Relaxed structures from a DFT study of these cases:
- a single Cu adatom on bare TiC(100)
- a 2-atom Cu cluster on bare TiC(100)
- a 3-atom Cu cluster on bare TiC(100)
- a 4-atom Cu cluster on bare TiC(100)
- a 5-atom Cu cluster on bare TiC(100)
- a 6-atom Cu cluster on bare TiC(100)

They can include metastable forms and reference structures, such as a clean host or a free molecule. Learned potentials proposed many of the starting structures, and made any amorphous part.

A clean slab (52 C and 52 Ti atoms), relaxed in r2SCAN+rVV10 with the first 52 atoms held:
104
Lattice="11.0156 0 0 0 11.0156 0 0 0 25" pbc="T T F"
C 0 0 2
Ti 2.118 0.424 2
C 4.237 0.847 2
Ti 6.355 1.271 2
C 8.474 1.695 2
Ti 10.592 2.118 2
C 1.695 2.542 2
Ti 3.813 2.966 2
C 5.931 3.389 2
Ti 8.05 3.813 2
C 10.168 4.237 2
Ti 1.271 4.66 2
C 3.389 5.084 2
Ti 5.508 5.508 2
C 7.626 5.931 2
Ti 9.745 6.355 2
C 0.847 6.779 2
Ti 2.966 7.202 2
C 5.084 7.626 2
Ti 7.202 8.05 2
C 9.321 8.474 2
Ti 0.424 8.897 2
C 2.542 9.321 2
Ti 4.66 9.745 2
C 6.779 10.168 2
Ti 8.897 10.592 2
Ti 0 0 4.16
C 2.118 0.424 4.16
Ti 4.237 0.847 4.16
C 6.355 1.271 4.16
Ti 8.474 1.695 4.16
C 10.592 2.118 4.16
Ti 1.695 2.542 4.16
C 3.813 2.966 4.16
Ti 5.931 3.389 4.16
C 8.05 3.813 4.16
Ti 10.168 4.237 4.16
C 1.271 4.66 4.16
Ti 3.389 5.084 4.16
C 5.508 5.508 4.16
Ti 7.626 5.931 4.16
C 9.745 6.355 4.16
Ti 0.847 6.779 4.16
C 2.966 7.202 4.16
Ti 5.084 7.626 4.16
C 7.202 8.05 4.16
Ti 9.321 8.474 4.16
C 0.424 8.897 4.16
Ti 2.542 9.321 4.16
C 4.66 9.745 4.16
Ti 6.779 10.168 4.16
C 8.897 10.592 4.16
C 0 0 6.321
Ti 2.118 0.424 6.298
C 4.237 0.847 6.321
Ti 6.355 1.271 6.298
C 8.474 1.695 6.321
Ti 10.592 2.118 6.298
C 1.695 2.542 6.321
Ti 3.813 2.966 6.298
C 5.931 3.389 6.321
Ti 8.05 3.813 6.298
C 10.168 4.237 6.321
Ti 1.271 4.66 6.298
C 3.389 5.084 6.321
Ti 5.508 5.508 6.298
C 7.626 5.931 6.321
Ti 9.745 6.355 6.298
C 0.847 6.779 6.321
Ti 2.966 7.202 6.298
C 5.084 7.626 6.321
Ti 7.202 8.05 6.298
C 9.321 8.474 6.321
Ti 0.424 8.897 6.298
C 2.542 9.321 6.321
Ti 4.66 9.745 6.298
C 6.779 10.168 6.321
Ti 8.897 10.592 6.298
Ti 0 0 8.4
Ti 4.237 0.847 8.4
Ti 8.474 1.695 8.4
Ti 1.695 2.542 8.4
Ti 5.931 3.389 8.4
Ti 10.168 4.237 8.4
Ti 3.389 5.084 8.4
Ti 7.626 5.931 8.4
Ti 0.847 6.779 8.4
Ti 5.084 7.626 8.4
Ti 9.321 8.474 8.4
Ti 2.542 9.321 8.4
Ti 6.779 10.168 8.4
C 2.118 0.424 8.503
C 6.355 1.271 8.503
C 10.592 2.118 8.503
C 3.813 2.966 8.503
C 8.05 3.813 8.503
C 1.271 4.66 8.503
C 5.508 5.508 8.503
C 9.745 6.355 8.503
C 2.966 7.202 8.503
C 7.202 8.05 8.503
C 0.424 8.897 8.503
C 4.66 9.745 8.503
C 8.897 10.592 8.503

A slab (52 C, 1 Cu and 52 Ti atoms), relaxed in r2SCAN+rVV10 with the first 52 atoms held:
105
Lattice="11.0156 0 0 0 11.0156 0 0 0 25" pbc="T T F"
C 0 0 2
Ti 2.118 0.424 2
C 4.237 0.847 2
Ti 6.355 1.271 2
C 8.474 1.695 2
Ti 10.592 2.118 2
C 1.695 2.542 2
Ti 3.813 2.966 2
C 5.932 3.389 2
Ti 8.05 3.813 2
C 10.168 4.237 2
Ti 1.271 4.66 2
C 3.389 5.084 2
Ti 5.508 5.508 2
C 7.626 5.932 2
Ti 9.745 6.355 2
C 0.847 6.779 2
Ti 2.966 7.202 2
C 5.084 7.626 2
Ti 7.202 8.05 2
C 9.321 8.474 2
Ti 0.424 8.897 2
C 2.542 9.321 2
Ti 4.66 9.745 2
C 6.779 10.168 2
Ti 8.897 10.592 2
Ti 0 0 4.16
C 2.118 0.424 4.16
Ti 4.237 0.847 4.16
C 6.355 1.271 4.16
Ti 8.474 1.695 4.16
C 10.592 2.118 4.16
Ti 1.695 2.542 4.16
C 3.813 2.966 4.16
Ti 5.932 3.389 4.16
C 8.05 3.813 4.16
Ti 10.168 4.237 4.16
C 1.271 4.66 4.16
Ti 3.389 5.084 4.16
C 5.508 5.508 4.16
Ti 7.626 5.932 4.16
C 9.745 6.355 4.16
Ti 0.847 6.779 4.16
C 2.966 7.202 4.16
Ti 5.084 7.626 4.16
C 7.202 8.05 4.16
Ti 9.321 8.474 4.16
C 0.424 8.897 4.16
Ti 2.542 9.321 4.16
C 4.66 9.745 4.16
Ti 6.779 10.168 4.16
C 8.897 10.592 4.16
C 0.001 -0.001 6.319
Ti 2.119 0.422 6.295
C 4.236 0.846 6.319
Ti 6.353 1.268 6.297
C 8.473 1.698 6.329
Ti 10.595 2.116 6.297
C 1.696 2.542 6.32
Ti 3.807 2.964 6.293
C 5.935 3.39 6.329
Ti 8.05 3.813 6.287
C 10.165 4.236 6.329
Ti 1.277 4.662 6.293
C 3.388 5.084 6.32
Ti 5.505 5.51 6.297
C 7.627 5.928 6.329
Ti 9.747 6.358 6.297
C 0.848 6.78 6.319
Ti 2.965 7.204 6.295
C 5.083 7.627 6.319
Ti 7.2 8.056 6.293
C 9.321 8.475 6.32
Ti 0.426 8.898 6.295
C 2.542 9.321 6.318
Ti 4.659 9.744 6.295
C 6.779 10.167 6.32
Ti 8.899 10.586 6.293
Ti 4.233 0.84 8.396
Ti 8.482 1.655 8.395
Ti 1.698 2.537 8.397
Ti 5.892 3.381 8.395
Ti 10.209 4.245 8.395
Ti 3.386 5.089 8.397
Ti 7.618 5.971 8.395
Ti 0.851 6.786 8.396
Ti 5.077 7.63 8.396
Ti 9.326 8.476 8.397
Ti 2.542 9.321 8.397
Ti 6.774 10.165 8.397
Ti 0.007 11.012 8.396
C 2.12 0.421 8.502
C 6.348 1.26 8.504
C 10.603 2.111 8.504
C 3.812 2.965 8.501
C 8.05 3.813 8.519
C 1.272 4.661 8.502
C 5.497 5.515 8.504
C 9.752 6.366 8.504
C 2.964 7.205 8.502
C 7.202 8.051 8.501
C 0.426 8.899 8.502
C 4.658 9.743 8.502
C 8.898 10.591 8.502
Cu 8.051 3.812 10.34

A clean slab (52 C and 52 Ti atoms), relaxed in RPBE with the first 52 atoms held:
104
Lattice="11.0156 0 0 0 11.0156 0 0 0 25" pbc="T T F"
C 0 0 2
Ti 2.118 0.424 2
C 4.237 0.847 2
Ti 6.355 1.271 2
C 8.474 1.695 2
Ti 10.592 2.118 2
C 1.695 2.542 2
Ti 3.813 2.966 2
C 5.931 3.389 2
Ti 8.05 3.813 2
C 10.168 4.237 2
Ti 1.271 4.66 2
C 3.389 5.084 2
Ti 5.508 5.508 2
C 7.626 5.931 2
Ti 9.745 6.355 2
C 0.847 6.779 2
Ti 2.966 7.202 2
C 5.084 7.626 2
Ti 7.202 8.05 2
C 9.321 8.474 2
Ti 0.424 8.897 2
C 2.542 9.321 2
Ti 4.66 9.745 2
C 6.779 10.168 2
Ti 8.897 10.592 2
Ti 0 0 4.16
C 2.118 0.424 4.16
Ti 4.237 0.847 4.16
C 6.355 1.271 4.16
Ti 8.474 1.695 4.16
C 10.592 2.118 4.16
Ti 1.695 2.542 4.16
C 3.813 2.966 4.16
Ti 5.931 3.389 4.16
C 8.05 3.813 4.16
Ti 10.168 4.237 4.16
C 1.271 4.66 4.16
Ti 3.389 5.084 4.16
C 5.508 5.508 4.16
Ti 7.626 5.931 4.16
C 9.745 6.355 4.16
Ti 0.847 6.779 4.16
C 2.966 7.202 4.16
Ti 5.084 7.626 4.16
C 7.202 8.05 4.16
Ti 9.321 8.474 4.16
C 0.424 8.897 4.16
Ti 2.542 9.321 4.16
C 4.66 9.745 4.16
Ti 6.779 10.168 4.16
C 8.897 10.592 4.16
C 0 0 6.348
Ti 2.118 0.424 6.323
C 4.237 0.847 6.348
Ti 6.355 1.271 6.323
C 8.474 1.695 6.348
Ti 10.592 2.118 6.323
C 1.695 2.542 6.348
Ti 3.813 2.966 6.323
C 5.931 3.389 6.348
Ti 8.05 3.813 6.323
C 10.168 4.237 6.348
Ti 1.271 4.66 6.323
C 3.389 5.084 6.348
Ti 5.508 5.508 6.323
C 7.626 5.931 6.348
Ti 9.745 6.355 6.323
C 0.847 6.779 6.348
Ti 2.966 7.202 6.323
C 5.084 7.626 6.348
Ti 7.202 8.05 6.323
C 9.321 8.474 6.348
Ti 0.424 8.897 6.323
C 2.542 9.321 6.348
Ti 4.66 9.745 6.323
C 6.779 10.168 6.348
Ti 8.897 10.592 6.323
Ti 0 0 8.453
Ti 4.237 0.847 8.453
Ti 8.474 1.695 8.453
Ti 1.695 2.542 8.453
Ti 5.931 3.389 8.453
Ti 10.168 4.237 8.453
Ti 3.389 5.084 8.453
Ti 7.626 5.931 8.453
Ti 0.847 6.779 8.453
Ti 5.084 7.626 8.453
Ti 9.321 8.474 8.453
Ti 2.542 9.321 8.453
Ti 6.779 10.168 8.453
C 2.118 0.424 8.576
C 6.355 1.271 8.576
C 10.592 2.118 8.576
C 3.813 2.966 8.576
C 8.05 3.813 8.576
C 1.271 4.66 8.576
C 5.508 5.508 8.576
C 9.745 6.355 8.576
C 2.966 7.202 8.576
C 7.202 8.05 8.576
C 0.424 8.897 8.576
C 4.66 9.745 8.576
C 8.897 10.592 8.576

A slab (52 C, 1 Cu and 52 Ti atoms), relaxed in RPBE with the first 52 atoms held:
105
Lattice="11.0156 0 0 0 11.0156 0 0 0 25" pbc="T T F"
C 0 0 2
Ti 2.118 0.424 2
C 4.237 0.847 2
Ti 6.355 1.271 2
C 8.474 1.695 2
Ti 10.592 2.118 2
C 1.695 2.542 2
Ti 3.813 2.966 2
C 5.932 3.389 2
Ti 8.05 3.813 2
C 10.168 4.237 2
Ti 1.271 4.66 2
C 3.389 5.084 2
Ti 5.508 5.508 2
C 7.626 5.932 2
Ti 9.745 6.355 2
C 0.847 6.779 2
Ti 2.966 7.202 2
C 5.084 7.626 2
Ti 7.202 8.05 2
C 9.321 8.474 2
Ti 0.424 8.897 2
C 2.542 9.321 2
Ti 4.66 9.745 2
C 6.779 10.168 2
Ti 8.897 10.592 2
Ti 0 0 4.16
C 2.118 0.424 4.16
Ti 4.237 0.847 4.16
C 6.355 1.271 4.16
Ti 8.474 1.695 4.16
C 10.592 2.118 4.16
Ti 1.695 2.542 4.16
C 3.813 2.966 4.16
Ti 5.932 3.389 4.16
C 8.05 3.813 4.16
Ti 10.168 4.237 4.16
C 1.271 4.66 4.16
Ti 3.389 5.084 4.16
C 5.508 5.508 4.16
Ti 7.626 5.932 4.16
C 9.745 6.355 4.16
Ti 0.847 6.779 4.16
C 2.966 7.202 4.16
Ti 5.084 7.626 4.16
C 7.202 8.05 4.16
Ti 9.321 8.474 4.16
C 0.424 8.897 4.16
Ti 2.542 9.321 4.16
C 4.66 9.745 4.16
Ti 6.779 10.168 4.16
C 8.897 10.592 4.16
C 0.001 -0.001 6.347
Ti 2.119 0.422 6.32
C 4.236 0.846 6.347
Ti 6.353 1.268 6.323
Ti 10.595 2.116 6.323
C 1.696 2.542 6.349
Ti 3.808 2.964 6.318
Ti 8.05 3.813 6.313
Ti 1.276 4.662 6.318
C 3.388 5.084 6.349
Ti 5.505 5.51 6.323
Ti 9.747 6.358 6.323
C 0.848 6.78 6.347
Ti 2.965 7.204 6.32
C 5.083 7.627 6.347
Ti 7.201 8.055 6.318
C 9.321 8.475 6.348
Ti 0.425 8.898 6.32
C 2.542 9.321 6.346
Ti 4.659 9.744 6.32
C 6.779 10.166 6.349
Ti 8.899 10.587 6.318
C 8.473 1.699 6.36
C 5.935 3.39 6.36
C 10.164 4.236 6.36
C 7.627 5.928 6.36
Ti 4.233 0.841 8.449
Ti 0.852 6.785 8.449
Ti 5.078 7.63 8.449
Ti 0.006 11.011 8.449
Ti 8.481 1.656 8.452
Ti 1.697 2.537 8.451
Ti 5.893 3.382 8.452
Ti 10.207 4.245 8.452
Ti 3.387 5.089 8.451
Ti 7.618 5.97 8.452
Ti 9.326 8.476 8.451
Ti 2.542 9.321 8.451
Ti 6.774 10.165 8.451
C 2.12 0.421 8.575
C 6.347 1.258 8.575
C 10.605 2.11 8.575
C 3.811 2.965 8.575
C 8.05 3.813 8.608
C 1.273 4.662 8.575
C 5.495 5.516 8.575
C 9.753 6.368 8.575
C 2.964 7.205 8.575
C 7.201 8.052 8.575
C 0.426 8.899 8.575
C 4.658 9.743 8.575
C 8.898 10.59 8.575
Cu 8.05 3.811 10.468

A clean slab (52 C and 52 Ti atoms), relaxed in PBEsol with the first 52 atoms held:
104
Lattice="11.0156 0 0 0 11.0156 0 0 0 25" pbc="T T F"
C 0 0 2
Ti 2.118 0.424 2
C 4.237 0.847 2
Ti 6.355 1.271 2
C 8.474 1.695 2
Ti 10.592 2.118 2
C 1.695 2.542 2
Ti 3.813 2.966 2
C 5.931 3.389 2
Ti 8.05 3.813 2
C 10.168 4.237 2
Ti 1.271 4.66 2
C 3.389 5.084 2
Ti 5.508 5.508 2
C 7.626 5.931 2
Ti 9.745 6.355 2
C 0.847 6.779 2
Ti 2.966 7.202 2
C 5.084 7.626 2
Ti 7.202 8.05 2
C 9.321 8.474 2
Ti 0.424 8.897 2
C 2.542 9.321 2
Ti 4.66 9.745 2
C 6.779 10.168 2
Ti 8.897 10.592 2
Ti 0 0 4.16
C 2.118 0.424 4.16
Ti 4.237 0.847 4.16
C 6.355 1.271 4.16
Ti 8.474 1.695 4.16
C 10.592 2.118 4.16
Ti 1.695 2.542 4.16
C 3.813 2.966 4.16
Ti 5.931 3.389 4.16
C 8.05 3.813 4.16
Ti 10.168 4.237 4.16
C 1.271 4.66 4.16
Ti 3.389 5.084 4.16
C 5.508 5.508 4.16
Ti 7.626 5.931 4.16
C 9.745 6.355 4.16
Ti 0.847 6.779 4.16
C 2.966 7.202 4.16
Ti 5.084 7.626 4.16
C 7.202 8.05 4.16
Ti 9.321 8.474 4.16
C 0.424 8.897 4.16
Ti 2.542 9.321 4.16
C 4.66 9.745 4.16
Ti 6.779 10.168 4.16
C 8.897 10.592 4.16
C 0 0 6.294
Ti 2.118 0.424 6.276
C 4.237 0.847 6.294
Ti 6.355 1.271 6.276
C 8.474 1.695 6.294
Ti 10.592 2.118 6.276
C 1.695 2.542 6.294
Ti 3.813 2.966 6.276
C 5.931 3.389 6.294
Ti 8.05 3.813 6.276
C 10.168 4.237 6.294
Ti 1.271 4.66 6.276
C 3.389 5.084 6.294
Ti 5.508 5.508 6.276
C 7.626 5.931 6.294
Ti 9.745 6.355 6.276
C 0.847 6.779 6.294
Ti 2.966 7.202 6.276
C 5.084 7.626 6.294
Ti 7.202 8.05 6.276
C 9.321 8.474 6.294
Ti 0.424 8.897 6.276
C 2.542 9.321 6.294
Ti 4.66 9.745 6.276
C 6.779 10.168 6.294
Ti 8.897 10.592 6.276
Ti 0 0 8.355
Ti 4.237 0.847 8.355
Ti 8.474 1.695 8.355
Ti 1.695 2.542 8.355
Ti 5.931 3.389 8.355
Ti 10.168 4.237 8.355
Ti 3.389 5.084 8.355
Ti 7.626 5.931 8.355
Ti 0.847 6.779 8.355
Ti 5.084 7.626 8.355
Ti 9.321 8.474 8.355
Ti 2.542 9.321 8.355
Ti 6.779 10.168 8.355
C 2.118 0.424 8.465
C 6.355 1.271 8.465
C 10.592 2.118 8.465
C 3.813 2.966 8.465
C 8.05 3.813 8.465
C 1.271 4.66 8.465
C 5.508 5.508 8.465
C 9.745 6.355 8.465
C 2.966 7.202 8.465
C 7.202 8.05 8.465
C 0.424 8.897 8.465
C 4.66 9.745 8.465
C 8.897 10.592 8.465

A slab (52 C, 1 Cu and 52 Ti atoms), relaxed in PBEsol with the first 52 atoms held:
105
Lattice="11.0156 0 0 0 11.0156 0 0 0 25" pbc="T T F"
C 0 0 2
Ti 2.118 0.424 2
C 4.237 0.847 2
Ti 6.355 1.271 2
C 8.474 1.695 2
Ti 10.592 2.118 2
C 1.695 2.542 2
Ti 3.813 2.966 2
C 5.932 3.389 2
Ti 8.05 3.813 2
C 10.168 4.237 2
Ti 1.271 4.66 2
C 3.389 5.084 2
Ti 5.508 5.508 2
C 7.626 5.932 2
Ti 9.745 6.355 2
C 0.847 6.779 2
Ti 2.966 7.202 2
C 5.084 7.626 2
Ti 7.202 8.05 2
C 9.321 8.474 2
Ti 0.424 8.897 2
C 2.542 9.321 2
Ti 4.66 9.745 2
C 6.779 10.168 2
Ti 8.897 10.592 2
Ti 0 0 4.16
C 2.118 0.424 4.16
Ti 4.237 0.847 4.16
C 6.355 1.271 4.16
Ti 8.474 1.695 4.16
C 10.592 2.118 4.16
Ti 1.695 2.542 4.16
C 3.813 2.966 4.16
Ti 5.932 3.389 4.16
C 8.05 3.813 4.16
Ti 10.168 4.237 4.16
C 1.271 4.66 4.16
Ti 3.389 5.084 4.16
C 5.508 5.508 4.16
Ti 7.626 5.932 4.16
C 9.745 6.355 4.16
Ti 0.847 6.779 4.16
C 2.966 7.202 4.16
Ti 5.084 7.626 4.16
C 7.202 8.05 4.16
Ti 9.321 8.474 4.16
C 0.424 8.897 4.16
Ti 2.542 9.321 4.16
C 4.66 9.745 4.16
Ti 6.779 10.168 4.16
C 8.897 10.592 4.16
C 0.001 -0.001 6.294
Ti 2.119 0.422 6.273
C 4.236 0.846 6.294
Ti 6.353 1.268 6.275
C 8.473 1.696 6.304
Ti 10.595 2.116 6.275
C 1.696 2.542 6.295
Ti 3.807 2.964 6.271
C 5.933 3.39 6.304
Ti 8.05 3.813 6.271
C 10.167 4.237 6.304
Ti 1.277 4.662 6.271
C 3.388 5.085 6.295
Ti 5.505 5.51 6.275
C 7.626 5.93 6.304
Ti 9.747 6.358 6.275
C 0.848 6.78 6.294
Ti 2.965 7.204 6.273
C 5.083 7.627 6.294
Ti 7.201 8.056 6.271
C 9.321 8.475 6.295
Ti 0.426 8.898 6.273
C 2.542 9.321 6.293
Ti 4.658 9.744 6.273
C 6.779 10.167 6.295
Ti 8.899 10.586 6.271
Ti 4.232 0.841 8.352
Ti 8.482 1.655 8.352
Ti 1.697 2.538 8.353
Ti 5.892 3.381 8.352
Ti 10.208 4.245 8.352
Ti 3.387 5.089 8.353
Ti 7.618 5.971 8.352
Ti 0.852 6.785 8.352
Ti 5.078 7.631 8.352
Ti 9.325 8.476 8.353
Ti 2.542 9.321 8.353
Ti 6.774 10.166 8.353
Ti 0.006 11.011 8.352
C 2.12 0.421 8.465
C 6.348 1.26 8.467
C 10.603 2.111 8.467
C 3.811 2.965 8.464
C 8.05 3.813 8.457
C 1.273 4.662 8.464
C 5.497 5.515 8.467
C 9.752 6.366 8.467
C 2.964 7.205 8.465
C 7.202 8.052 8.464
C 0.426 8.899 8.465
C 4.658 9.743 8.465
C 8.898 10.59 8.464
Cu 8.05 3.814 10.27

A slab (52 C, 2 Cu and 52 Ti atoms, net moment 0.9 μB), relaxed in r2SCAN+rVV10 with the first 52 atoms held:
106
Lattice="11.0156 0 0 0 11.0156 0 0 0 25" pbc="T T F"
C 0 0 2
Ti 2.118 0.424 2
C 4.237 0.847 2
Ti 6.355 1.271 2
C 8.474 1.695 2
Ti 10.592 2.118 2
C 1.695 2.542 2
Ti 3.813 2.966 2
C 5.932 3.389 2
Ti 8.05 3.813 2
C 10.168 4.237 2
Ti 1.271 4.66 2
C 3.389 5.084 2
Ti 5.508 5.508 2
C 7.626 5.932 2
Ti 9.745 6.355 2
C 0.847 6.779 2
Ti 2.966 7.202 2
C 5.084 7.626 2
Ti 7.202 8.05 2
C 9.321 8.474 2
Ti 0.424 8.897 2
C 2.542 9.321 2
Ti 4.66 9.745 2
C 6.779 10.168 2
Ti 8.897 10.592 2
Ti 0 0 4.16
C 2.118 0.424 4.16
Ti 4.237 0.847 4.16
C 6.355 1.271 4.16
Ti 8.474 1.695 4.16
C 10.592 2.118 4.16
Ti 1.695 2.542 4.16
C 3.813 2.966 4.16
Ti 5.932 3.389 4.16
C 8.05 3.813 4.16
Ti 10.168 4.237 4.16
C 1.271 4.66 4.16
Ti 3.389 5.084 4.16
C 5.508 5.508 4.16
Ti 7.626 5.932 4.16
C 9.745 6.355 4.16
Ti 0.847 6.779 4.16
C 2.966 7.202 4.16
Ti 5.084 7.626 4.16
C 7.202 8.05 4.16
Ti 9.321 8.474 4.16
C 0.424 8.897 4.16
Ti 2.542 9.321 4.16
C 4.66 9.745 4.16
Ti 6.779 10.168 4.16
C 8.897 10.592 4.16
C 0 0.001 6.334
Ti 2.125 0.423 6.294
C 4.237 0.847 6.32
Ti 6.349 1.272 6.294
C 8.474 1.694 6.334
Ti 10.591 2.117 6.31
C 1.696 2.544 6.325
Ti 3.815 2.968 6.292
C 5.929 3.39 6.318
Ti 8.046 3.819 6.294
C 10.168 4.238 6.326
Ti 1.274 4.664 6.294
C 3.39 5.085 6.316
Ti 5.506 5.508 6.293
C 7.625 5.93 6.318
Ti 9.745 6.355 6.292
C 0.848 6.781 6.318
Ti 2.968 7.202 6.293
C 5.084 7.625 6.316
Ti 7.199 8.047 6.294
C 9.321 8.472 6.326
Ti 0.428 8.892 6.294
C 2.544 9.32 6.318
Ti 4.659 9.742 6.292
C 6.778 10.167 6.325
Ti 8.898 10.593 6.31
Ti 4.237 0.847 8.397
Ti 8.421 1.73 8.405
Ti 1.724 2.559 8.394
Ti 5.92 3.399 8.396
Ti 10.172 4.267 8.394
Ti 3.391 5.09 8.395
Ti 7.618 5.932 8.396
Ti 0.855 6.779 8.396
Ti 5.082 7.62 8.395
Ti 9.317 8.443 8.394
Ti 2.554 9.312 8.396
Ti 6.75 10.152 8.394
Ti 0.052 10.981 8.406
C 2.128 0.417 8.499
C 6.346 1.277 8.499
C 10.621 2.163 8.514
C 3.815 2.97 8.501
C 8.039 3.818 8.499
C 1.281 4.674 8.499
C 5.505 5.508 8.5
C 9.745 6.355 8.501
C 2.969 7.202 8.5
C 7.192 8.036 8.499
C 0.434 8.893 8.499
C 4.658 9.741 8.501
C 8.868 10.547 8.514
Cu 10.394 1.821 10.352
Cu 9.096 10.888 10.352

A slab (52 C, 2 Cu and 52 Ti atoms), relaxed in r2SCAN+rVV10 with the first 52 atoms held:
106
Lattice="11.0156 0 0 0 11.0156 0 0 0 25" pbc="T T F"
C 0 0 2
Ti 2.118 0.424 2
C 4.237 0.847 2
Ti 6.355 1.271 2
C 8.474 1.695 2
Ti 10.592 2.118 2
C 1.695 2.542 2
Ti 3.813 2.966 2
C 5.932 3.389 2
Ti 8.05 3.813 2
C 10.168 4.237 2
Ti 1.271 4.66 2
C 3.389 5.084 2
Ti 5.508 5.508 2
C 7.626 5.932 2
Ti 9.745 6.355 2
C 0.847 6.779 2
Ti 2.966 7.202 2
C 5.084 7.626 2
Ti 7.202 8.05 2
C 9.321 8.474 2
Ti 0.424 8.897 2
C 2.542 9.321 2
Ti 4.66 9.745 2
C 6.779 10.168 2
Ti 8.897 10.592 2
Ti 0 0 4.16
C 2.118 0.424 4.16
Ti 4.237 0.847 4.16
C 6.355 1.271 4.16
Ti 8.474 1.695 4.16
C 10.592 2.118 4.16
Ti 1.695 2.542 4.16
C 3.813 2.966 4.16
Ti 5.932 3.389 4.16
C 8.05 3.813 4.16
Ti 10.168 4.237 4.16
C 1.271 4.66 4.16
Ti 3.389 5.084 4.16
C 5.508 5.508 4.16
Ti 7.626 5.932 4.16
C 9.745 6.355 4.16
Ti 0.847 6.779 4.16
C 2.966 7.202 4.16
Ti 5.084 7.626 4.16
C 7.202 8.05 4.16
Ti 9.321 8.474 4.16
C 0.424 8.897 4.16
Ti 2.542 9.321 4.16
C 4.66 9.745 4.16
Ti 6.779 10.168 4.16
C 8.897 10.592 4.16
C 0.003 0.001 6.321
Ti 2.121 0.424 6.295
C 4.236 0.847 6.319
Ti 6.354 1.269 6.3
C 8.473 1.697 6.322
Ti 10.594 2.121 6.296
C 1.695 2.543 6.317
Ti 3.813 2.966 6.296
C 5.931 3.389 6.317
Ti 8.049 3.816 6.295
C 10.169 4.238 6.318
Ti 1.272 4.661 6.296
C 3.389 5.084 6.316
Ti 5.507 5.507 6.295
C 7.626 5.93 6.316
Ti 9.745 6.354 6.296
C 0.848 6.779 6.318
Ti 2.966 7.202 6.296
C 5.082 7.625 6.317
Ti 7.202 8.051 6.303
C 9.322 8.472 6.324
Ti 0.424 8.895 6.299
C 2.543 9.321 6.318
Ti 4.659 9.744 6.297
C 6.777 10.168 6.326
Ti 8.895 10.59 6.316
Ti 0.022 0.007 8.397
Ti 4.234 0.851 8.399
Ti 8.472 1.718 8.397
Ti 1.696 2.546 8.397
Ti 5.928 3.39 8.397
Ti 10.171 4.24 8.398
Ti 3.389 5.083 8.398
Ti 7.621 5.929 8.396
Ti 0.852 6.777 8.399
Ti 5.082 7.619 8.396
Ti 9.326 8.445 8.413
Ti 2.544 9.318 8.398
Ti 6.748 10.161 8.423
C 2.121 0.426 8.499
C 6.348 1.277 8.5
C 10.598 2.128 8.501
C 3.812 2.967 8.5
C 8.05 3.815 8.498
C 1.273 4.662 8.5
C 5.506 5.506 8.499
C 9.745 6.354 8.5
C 2.966 7.2 8.5
C 7.194 8.034 8.488
C 0.432 8.893 8.503
C 4.658 9.743 8.499
C 8.916 10.611 8.478
Cu 8.71 10.403 10.336
Cu 7.859 9.568 12.194

A slab (52 C, 2 Cu and 52 Ti atoms), relaxed in r2SCAN+rVV10 with the first 52 atoms held:
106
Lattice="11.0156 0 0 0 11.0156 0 0 0 25" pbc="T T F"
C 0 0 2
Ti 2.118 0.424 2
C 4.237 0.847 2
Ti 6.355 1.271 2
C 8.474 1.695 2
Ti 10.592 2.118 2
C 1.695 2.542 2
Ti 3.813 2.966 2
C 5.932 3.389 2
Ti 8.05 3.813 2
C 10.168 4.237 2
Ti 1.271 4.66 2
C 3.389 5.084 2
Ti 5.508 5.508 2
C 7.626 5.932 2
Ti 9.745 6.355 2
C 0.847 6.779 2
Ti 2.966 7.202 2
C 5.084 7.626 2
Ti 7.202 8.05 2
C 9.321 8.474 2
Ti 0.424 8.897 2
C 2.542 9.321 2
Ti 4.66 9.745 2
C 6.779 10.168 2
Ti 8.897 10.592 2
Ti 0 0 4.16
C 2.118 0.424 4.16
Ti 4.237 0.847 4.16
C 6.355 1.271 4.16
Ti 8.474 1.695 4.16
C 10.592 2.118 4.16
Ti 1.695 2.542 4.16
C 3.813 2.966 4.16
Ti 5.932 3.389 4.16
C 8.05 3.813 4.16
Ti 10.168 4.237 4.16
C 1.271 4.66 4.16
Ti 3.389 5.084 4.16
C 5.508 5.508 4.16
Ti 7.626 5.932 4.16
C 9.745 6.355 4.16
Ti 0.847 6.779 4.16
C 2.966 7.202 4.16
Ti 5.084 7.626 4.16
C 7.202 8.05 4.16
Ti 9.321 8.474 4.16
C 0.424 8.897 4.16
Ti 2.542 9.321 4.16
C 4.66 9.745 4.16
Ti 6.779 10.168 4.16
C 8.897 10.592 4.16
C 0.001 -0.001 6.317
Ti 2.119 0.423 6.296
C 4.237 0.846 6.318
Ti 6.354 1.269 6.297
C 8.474 1.693 6.323
Ti 10.593 2.119 6.301
C 1.696 2.542 6.318
Ti 3.811 2.965 6.295
C 5.929 3.389 6.322
Ti 8.052 3.814 6.315
C 10.17 4.237 6.325
Ti 1.272 4.661 6.297
C 3.389 5.085 6.318
Ti 5.506 5.509 6.297
C 7.625 5.933 6.323
Ti 9.746 6.354 6.301
C 0.848 6.78 6.318
Ti 2.965 7.203 6.296
C 5.083 7.626 6.318
Ti 7.202 8.052 6.295
C 9.321 8.475 6.317
Ti 0.425 8.898 6.296
C 2.542 9.321 6.317
Ti 4.659 9.744 6.296
C 6.778 10.167 6.318
Ti 8.898 10.59 6.295
Ti 4.236 0.843 8.398
Ti 8.477 1.669 8.403
Ti 1.698 2.538 8.399
Ti 5.91 3.385 8.399
Ti 10.197 4.243 8.419
Ti 3.387 5.087 8.399
Ti 7.62 5.956 8.403
Ti 0.85 6.785 8.398
Ti 5.08 7.628 8.398
Ti 9.325 8.475 8.398
Ti 2.542 9.321 8.398
Ti 6.776 10.166 8.399
Ti 0.005 11.014 8.397
C 2.12 0.422 8.499
C 6.35 1.263 8.501
C 10.602 2.111 8.494
C 3.811 2.965 8.498
C 8.033 3.809 8.479
C 1.273 4.662 8.498
C 5.5 5.513 8.501
C 9.75 6.367 8.494
C 2.965 7.204 8.499
C 7.201 8.051 8.497
C 0.425 8.898 8.499
C 4.659 9.743 8.5
C 8.897 10.591 8.497
Cu 8.251 3.854 10.348
Cu 8.971 4 12.43
